Relaxed structures: amorphous In85Sn8Al7 oxide

A learned potential made each cell by melting and quenching, and DFT then relaxed it at 0 K.

A cell of the glass, with its volume free (Al3In33O60Sn3), relaxed in r2SCAN+rVV10:
99
Lattice="10.8954 0 0 0 10.8954 0 0 0 10.8954" pbc="T T T"
O 10.549 9.683 0.08
O 0.325 1.371 0.249
In 4.686 3.095 0.43
In 8.309 3.499 0.357
O 7.669 9.901 0.4
In 3.047 6.114 0.508
O 1.564 4.561 0.704
In 10.752 5.808 0.655
In 9.324 0.513 0.779
O 5.275 0.994 0.925
O 6.851 6.569 1.236
Sn 3.45 0.105 1.341
O 9.562 7.505 1.328
In 6.053 8.631 1.36
O 6.454 3.569 1.582
O 9.255 4.761 1.802
O 1.363 7.024 1.753
O 4.23 7.015 2.042
O 8.765 2.164 2.06
O 3.83 4.302 2.09
O 1.693 10.194 2.131
In 0.181 8.751 2.166
In 5.569 5.369 2.467
O 4.608 9.767 2.486
O 2.857 1.563 2.654
In 8.389 6.654 2.847
O 9.849 10.528 2.833
In 6.871 2.096 3.12
O 0.286 2.85 3.104
In 2.158 3.74 3.091
In 0.744 0.835 3.173
Al 9.598 3.649 3.204
O 7.159 8.637 3.152
In 2.67 7.003 3.474
O 6.829 5.806 4.028
O 9.533 8.102 4.106
O 9.649 5.267 4.242
O 7.02 0.364 4.312
O 5.263 2.652 4.327
In 5.404 8.904 4.283
Sn 8.462 9.823 4.275
O 8.367 3.034 4.442
O 1.639 5.401 4.401
In 3.697 1.147 4.541
O 1.321 8.224 4.467
O 4.329 7.229 4.771
O 2.839 3.004 5.041
O 1.653 0.359 5.084
In 10.71 6.808 5.305
O 4.253 10.225 5.438
In 7.898 4.88 5.54
O 9.488 10.741 5.821
Al 4.58 3.386 5.869
O 6.941 9.18 5.859
O 0.071 2.719 5.957
In 2.162 9.415 5.983
In 9.068 1.958 6.126
In 1.583 4.205 6.298
In 5.986 0.138 6.532
O 6.108 4.15 6.588
O 8.767 6.513 6.629
O 4.525 1.782 6.714
In 4.323 6.489 6.664
O 3.597 4.65 6.752
In 1.143 1.295 6.95
O 0.477 5.782 7.123
O 0.274 8.76 7.065
O 7.429 1.405 7.297
O 8.687 3.785 7.304
O 3 8.032 7.283
Al 9.926 9.993 7.395
In 7.48 7.926 7.466
O 5.616 7.196 8.013
O 2.396 10.776 7.96
O 1.9 2.826 8.213
Sn 6.913 3.151 8.176
O 10.647 0.439 8.26
In 1.223 7.328 8.36
O 8.624 9.406 8.376
In 9.421 5.434 8.499
O 5.279 10.548 8.541
In 3.714 1.457 8.649
In 4.026 8.844 9.065
O 8.007 6.932 9.308
O 5.519 2.332 9.374
O 7.359 4.459 9.605
O 10.59 6.898 9.681
O 2.685 7.326 9.779
In 1.078 10.741 9.888
In 6.173 6.254 10.036
In 6.497 0.379 10.132
O 10.138 4.175 10.084
O 8.149 1.633 10.242
In 1.106 3.062 10.219
In 9.017 8.429 10.318
O 4.563 5.028 10.438
O 5.472 8.258 10.382
O 3.003 10.124 10.495
O 2.998 1.972 10.623

A cell of the glass, with its volume free (Al3In33O60Sn3), relaxed in r2SCAN+rVV10:
99
Lattice="10.8732 0 0 0 10.8732 0 0 0 10.8732" pbc="T T T"
O 2.343 3.814 0.039
O 5.387 5.133 0.107
Sn 1.706 0.146 0.184
O 8.139 5.458 0.36
In 9.523 9.238 0.479
O 3.587 0.64 0.55
In 6.946 3.715 0.599
O 5.911 1.971 0.772
O 0.6 9.58 1.023
In 4.609 6.825 1.112
In 7.421 0.715 1.371
O 5.752 10.064 1.533
In 10.416 1.709 1.825
O 8.527 2.6 1.762
O 1.085 5.506 1.872
O 9.687 7.706 1.904
In 2.789 4.076 2.086
O 3.043 8.104 2.118
O 1.483 1.037 2.194
O 9.218 10.731 2.189
In 4.684 1.1 2.275
In 8.074 6.418 2.255
O 6.278 7.395 2.322
In 0.882 7.84 2.257
O 6.955 4.385 2.776
O 4.05 5.619 2.809
O 4.144 2.928 3.112
Al 8.52 3.589 3.308
O 6.568 0.625 3.373
In 6.182 9.219 3.416
O 10.369 3.005 3.475
In 0.342 4.905 3.828
O 9.118 5.339 3.784
Al 9.362 9.97 3.765
O 0.122 9.339 3.921
In 1.752 10.691 3.86
O 3.785 0.344 4.084
In 3.337 7.219 4.084
O 8.115 8.754 4.148
In 5.39 4.559 4.16
O 1.217 6.804 4.209
O 2.18 3.934 4.549
O 8.221 2.838 4.866
O 5.084 8.105 4.862
In 3.31 2.202 5.103
O 2.48 9.081 5.102
O 9.046 0.081 5.232
In 6.904 1.312 5.312
O 1.151 1.25 5.39
O 5.304 2.94 5.612
In 10.128 2.416 5.719
O 6.677 5.576 5.672
O 3.912 5.776 5.666
In 0.672 8.169 5.766
O 6.278 10.231 5.76
O 10.747 4.535 5.911
In 8.788 5.568 6.047
In 4.243 9.792 6.074
Sn 8.047 9.28 6.161
O 9.489 7.681 6.303
In 1.977 5.003 6.433
Sn 5.365 6.874 6.659
O 3.476 0.751 6.824
In 1.309 0.374 7.322
O 8.572 3.827 7.262
O 1.262 6.745 7.254
O 7.043 1.523 7.42
In 6.441 3.599 7.392
O 6.876 8.071 7.362
O 4.003 8.189 7.462
O 0.75 9.307 7.601
O 10.55 1.755 7.772
O 8.737 9.954 7.937
O 2.49 3.821 8.041
O 5.612 5.568 8.223
O 8.615 6.029 8.424
In 9.836 7.797 8.445
In 4.275 1.286 8.748
In 8.653 1.255 8.729
In 2.251 7.945 8.711
O 5.141 3.055 8.95
Al 9.062 4.379 8.914
O 2.189 1.074 9.146
In 7.011 9.438 9.135
O 5.309 10.489 9.131
In 1.059 2.823 9.323
O 10.703 4.442 9.496
In 3.94 4.659 9.474
O 8.147 3.103 9.72
In 6.94 6.417 9.785
O 0.353 7.532 9.93
O 8.372 8.129 10.023
O 2.602 9.469 10.038
O 2.962 6.434 10.131
O 5.577 7.929 10.325
O 8.255 10.838 10.437
In 1.015 5.691 10.649
O 0.105 1.396 10.704
In 4.469 9.636 10.848

A cell of the glass, with its volume free (Al3In33O60Sn3), relaxed in r2SCAN+rVV10:
99
Lattice="10.9112 0 0 0 10.9112 0 0 0 10.9112" pbc="T T T"
In 3.535 8.711 0.019
In 6.697 6.869 0.093
In 8.194 0.524 0.259
In 6.118 3.272 0.32
O 9.581 9.794 0.434
In 3.197 1.177 0.468
O 4.628 6.948 0.514
O 4.646 10.499 0.549
O 7.43 4.985 0.678
O 10.698 4.975 0.711
O 9.797 2.074 0.903
O 1.416 10.662 1.197
O 1.648 2.474 1.392
O 4.496 2.571 1.48
O 2.667 5.299 1.572
O 6.986 8.209 1.639
In 9.006 4.009 1.785
O 10.796 7.653 1.857
O 3.299 8.795 2.067
O 7.52 10.799 2.141
In 8.891 8.877 2.217
O 7.194 2.904 2.261
In 0.142 1.124 2.387
In 5.604 9.76 2.364
In 0.841 5.796 2.506
In 3.934 6.877 2.586
In 3.015 3.409 2.688
In 1.34 9.105 2.752
O 10.009 5.064 3.39
O 10.389 10.08 3.382
In 7.809 1.308 3.592
O 9.64 2.349 3.582
In 5.999 3.924 3.645
O 4.508 5.301 3.701
O 1.987 7.187 3.775
O 5.195 8.105 3.852
O 1.376 1.686 4.001
O 1.761 4.45 4.007
O 5.151 0.041 4.121
O 8.499 8.129 4.221
O 4.138 2.934 4.418
O 2.193 9.929 4.528
In 0.184 3.341 4.732
O 7.385 5.184 4.661
O 6.755 2.469 5.027
In 9.388 6.274 4.965
O 8.173 10.87 5.059
In 6.535 7.17 5.231
In 4.109 9.453 5.18
Sn 9.651 9.483 5.376
Al 1.624 7.279 5.491
In 3.412 4.68 5.554
O 10.848 7.78 5.588
Sn 1.562 0.601 5.65
In 4.945 1.529 5.731
O 9.948 4.455 6.118
In 8.019 3.634 6.172
O 1.696 5.714 6.374
O 5.021 6 6.424
O 10.884 10.698 6.373
O 5.612 8.731 6.464
O 1.304 2.629 6.628
O 8.195 6.878 6.568
O 2.736 8.164 6.593
Al 7.752 0.283 6.738
O 3.26 0.587 6.684
O 4.255 3.347 7.074
O 6.082 0.528 7.21
O 8.494 1.833 7.182
O 8.523 9.638 7.155
In 0.51 4.394 7.72
Sn 4.677 7.618 7.789
O 7.487 4.271 8.07
In 5.443 4.727 8.146
In 2.83 2.237 8.246
In 1.532 7.524 8.312
In 8.485 6.077 8.397
O 10.732 6.206 8.617
O 3.354 6.353 8.56
Al 8.803 2.185 8.876
O 6.239 6.75 8.87
O 10.034 3.421 9.047
O 4.087 9.167 8.977
In 8.867 9.296 9.134
In 5.417 10.854 9.126
O 0.119 8.883 9.156
O 1.944 4.017 9.32
O 9.504 0.593 9.367
O 4.295 1.585 9.582
O 1.586 1.316 9.771
O 7.088 10.023 9.935
O 7.412 2.132 10.056
O 4.876 4.383 10.061
O 8.667 7.324 10.069
In 0.347 10.651 10.24
In 3.162 5.478 10.463
O 1.877 7.354 10.5
In 0.476 3.127 10.64
In 10.674 7.004 10.719

A cell of the glass, with its volume free (Al2In34O60Sn3), relaxed in r2SCAN+rVV10:
99
Lattice="10.9365 0 0 0 10.9365 0 0 0 10.9365" pbc="T T T"
O 5.409 2.421 0.039
O 8.167 0.668 0.382
O 0.162 0.529 0.473
O 2.91 10.643 0.483
O 0.547 5.503 0.586
O 5.611 10.256 0.71
In 7.344 7.421 0.77
Sn 1.585 7.179 0.943
O 0.052 8.513 1.077
O 3.042 5.559 1.181
In 1.816 3.881 1.255
O 6.061 4.682 1.339
O 8.805 6.091 1.495
In 9.597 1.73 1.559
O 3.117 2.291 1.751
In 4.084 9.285 1.815
In 1.698 0.638 2.03
In 7.025 10.853 2.049
In 5.047 2.949 2.086
O 7.909 8.858 2.223
O 0.453 2.5 2.338
O 5.503 7.535 2.265
In 7.607 4.923 2.643
O 2.478 7.813 2.653
In 4.172 6.075 2.786
In 9.843 9.242 2.868
O 8.781 0.476 3.106
O 8.777 3.301 3.091
O 6.103 1.568 3.286
O 3.116 10.641 3.34
O 0.467 10.458 3.397
O 1.583 4.629 3.523
O 5.588 9.944 3.468
O 4.977 4.354 3.785
O 10.391 7.495 3.794
In 10.739 3.761 3.966
In 6.522 8.203 4.055
O 7.333 6.135 4.293
In 1.251 6.705 4.285
Sn 4.667 0.467 4.469
In 8.026 1.801 4.575
O 3.206 6.158 4.689
In 1.666 9.97 4.995
O 3.646 2.032 5.087
In 3.181 4.042 5.095
O 8.217 8.891 5.05
In 9.103 7.004 5.376
O 9.886 2.845 5.55
O 10.629 5.489 5.532
O 5.238 7.891 5.721
In 6.301 4.993 5.77
O 6.854 2.971 5.882
O 1.585 8.083 5.965
O 3.476 10.445 6.049
O 5.978 0.344 6.074
O 0.855 0.594 6.212
O 8.866 0.696 6.183
Al 10.362 1.479 6.63
In 3.55 6.921 6.58
O 4.492 4.921 6.704
O 1.998 3.38 6.784
In 2.695 1.376 6.94
O 8.019 5.68 6.863
In 8.439 9.863 6.974
In 5.098 9.498 7.105
In 9.793 4.407 7.162
O 9.615 8.09 7.254
Sn 6.172 1.879 7.45
In 0.549 7.314 7.824
O 2.117 6.025 7.864
O 6.938 8.755 7.895
O 10.282 2.58 8.068
O 4.346 2.316 8.163
O 3.927 8.055 8.319
In 3.039 4.238 8.425
O 7.188 0.428 8.463
In 8.127 7.079 8.546
O 7.208 3.15 8.688
O 10.122 5.818 8.726
O 9.971 0.184 8.869
O 2.165 0.649 8.884
O 4.637 10.522 8.994
O 0.906 8.649 9.352
In 8.522 1.68 9.501
O 4.471 5.357 9.529
In 2.742 9.593 9.501
In 0.544 1.745 9.664
Al 4.364 7.091 9.788
In 6.524 9.808 9.837
O 7.663 5.693 10.04
O 2.145 3.105 10.113
In 3.824 1.349 10.24
In 6.118 4.25 10.163
O 8.446 8.61 10.176
O 5.885 7.755 10.28
In 10.284 9.669 10.374
O 9.731 3.025 10.749
In 9.626 5.14 10.702
O 3.193 7.927 10.882

A cell of the glass, with its volume free (Al3In33O60Sn3), relaxed in r2SCAN+rVV10:
99
Lattice="10.8764 0 0 0 10.8764 0 0 0 10.8764" pbc="T T T"
Sn 8.181 6.75 0.152
In 5.636 4.033 0.306
O 1.535 2.791 0.418
O 7.407 8.678 0.39
O 9.578 2.265 0.483
O 10.752 10.217 0.627
In 4.353 0.407 0.74
O 4.61 7.821 0.713
O 1.041 5.552 0.837
In 10.653 3.94 0.953
O 7.9 0.18 1.103
O 3.774 4.86 1.379
O 9.767 7.49 1.424
O 4.763 2.359 1.539
O 1.627 7.866 1.493
In 9.141 9.524 1.814
In 1.501 9.874 1.867
O 7.167 3.747 2.043
In 8.321 1.885 2.127
O 7.31 6.621 2.056
In 2.757 2.818 2.227
In 3.363 6.857 2.168
O 2.717 0.682 2.332
In 6.037 8.424 2.267
O 4.948 10.241 2.459
O 9.799 4.678 2.713
In 0.182 6.455 2.785
O 10.13 1.539 3.337
O 1.326 3.804 3.304
Sn 7.936 5.253 3.321
In 5.638 3.047 3.431
O 10.635 9.643 3.379
O 7.674 9.337 3.483
O 4.833 7.265 3.576
O 2.661 9.142 3.611
Al 3.565 10.645 3.678
O 7.125 1.712 3.902
O 1.908 6.498 3.948
O 3.761 3.059 4.257
O 9.439 6.763 4.31
In 10.434 3.309 4.392
O 6.224 4.876 4.377
Sn 0.112 0.329 4.794
O 2.136 0.572 4.867
In 9.18 8.758 4.901
In 6.848 10.819 4.924
O 4.688 0.107 5.032
O 8.643 4.262 5.008
In 2.414 4.635 4.985
In 1.769 8.246 5.231
In 5.416 6.532 5.447
O 8.898 10.758 5.652
O 0.444 4.626 5.765
O 6.193 8.412 5.905
O 0.217 9.496 5.927
In 3.528 1.701 6.053
O 10.73 1.885 6.118
O 3.54 5.89 6.299
In 9.757 5.954 6.328
In 7.32 3.782 6.533
O 5.369 2.713 6.842
O 0.616 7.116 6.761
In 4.697 9.624 6.835
O 2.608 3.374 6.886
O 8.867 7.907 6.855
O 2.889 8.683 6.998
O 6.192 5.431 7.137
O 6.471 10.729 7.091
In 9.452 0.796 7.581
In 0.578 3.548 7.579
O 7.906 2.148 7.723
O 9.201 4.514 7.681
O 3.76 0.449 7.811
In 4.427 4.435 7.797
In 7.264 8.8 7.807
In 2.32 6.734 7.942
In 10.51 8.647 8.03
In 5.948 1.467 8.498
O 0.262 10.637 8.512
O 5.49 8.367 8.746
In 2.32 10.122 8.719
O 10.497 2.303 8.932
O 1.293 5.078 8.864
O 8.355 10.236 9.008
O 1.454 8.224 9.222
O 3.809 6.157 9.309
In 8.678 3.413 9.457
O 4.192 3.456 9.63
O 9.518 7.506 9.58
O 6.802 2.804 10.006
Al 5.099 7.186 10.007
O 5.767 0.105 10.119
O 6.406 5.988 10.338
In 2.587 4.568 10.439
In 0.39 1.074 10.492
Al 7.356 10.306 10.491
In 0.398 7.302 10.736
O 2.472 10.845 10.659
O 9.112 4.987 10.783

A cell of the glass, with its volume free (Al2In34O62Sn4), relaxed in r2SCAN+rVV10:
102
Lattice="10.9543 0 0 0 10.9543 0 0 0 10.9543" pbc="T T T"
O 6.901 8.16 0.001
O 8.552 1.184 0.167
O 0.31 0.218 0.335
In 1.948 1.726 0.271
O 8.844 6.249 0.282
Sn 9.899 4.418 0.374
O 2.628 6.791 0.676
O 0.28 2.95 0.842
O 6.051 0.276 0.928
Al 6.994 1.88 0.995
In 10.094 7.773 0.989
O 5.049 5.695 1.16
O 8.824 9.445 1.23
O 8.243 3.722 1.483
O 5.018 8.555 1.647
O 2.297 9.418 1.591
O 5.689 3.062 1.704
In 4.174 10.447 1.666
O 2.698 3.931 1.815
In 9.789 0.311 1.89
O 2.991 1.163 2.02
O 10.746 5.24 2.02
In 7.031 8.587 2.194
In 6.657 4.986 2.295
In 3.136 5.882 2.493
O 7.801 1.239 2.617
Sn 0.835 3.584 2.767
O 10.714 7.872 2.882
In 3.974 2.63 3.013
O 10.608 1.872 3.148
O 6.749 6.844 3.358
In 8.704 2.887 3.52
In 1.677 9.038 3.471
O 10.892 10.447 3.612
O 5.089 9.873 3.824
O 3.247 7.408 3.907
O 7.91 9.45 3.862
O 1.635 5.182 3.987
O 1.898 2.46 4.145
In 10.756 6.134 4.077
O 7.211 4.281 4.184
In 6.878 0.234 4.283
Al 0.828 0.936 4.377
O 4.327 4.182 4.394
O 5.098 1.506 4.502
O 10.157 4.065 4.462
In 5.172 7.857 4.6
In 9.749 8.983 4.703
O 2.201 10.751 4.845
O 0.79 8.066 5.144
O 9.365 6.954 5.327
O 7.92 1.916 5.364
In 5.935 3.152 5.452
In 7.724 5.854 5.503
In 4.154 10.816 5.54
In 2.465 3.97 5.571
O 0.176 1.267 6.011
O 5.936 6.576 6.121
O 6.251 10.466 6.23
In 9.815 2.839 6.349
In 2.295 7.361 6.251
O 3.954 8.645 6.292
O 9.396 9.671 6.593
O 3.131 5.582 6.743
O 0.531 4.14 7.037
O 8.534 4.496 6.977
O 2.865 2.606 7.09
In 1.686 0.832 7.425
O 5.746 3.625 7.421
In 7.883 10.844 7.409
O 3.732 0.117 7.663
In 4.964 5.606 7.765
O 0.894 7.105 7.917
O 8.79 1.725 8.025
In 10.225 5.431 8.071
In 4.747 9.189 8.135
In 10.376 8.753 8.199
O 8.952 7.09 8.41
O 0.828 10.261 8.581
In 7.48 3.353 8.654
In 2.018 3.755 8.657
O 5.633 7.387 8.86
O 6.164 10.552 8.962
O 0.957 1.966 9.174
O 8.973 10.099 9.185
In 4.699 1.141 9.338
O 3.473 5.347 9.382
O 9.261 4.025 9.513
O 3.167 8.329 9.479
In 10.099 0.979 9.619
O 6.47 5.065 9.604
Sn 7.514 6.757 9.717
O 0.627 5.105 9.846
Sn 1.859 6.696 9.781
O 3.433 2.739 10.03
O 6.255 2.409 10.161
O 0.346 8.071 10.319
O 3.37 0.061 10.544
In 1.721 9.721 10.515
In 7.46 10.246 10.629
In 4.823 4.044 10.816
In 4.591 7.474 10.936
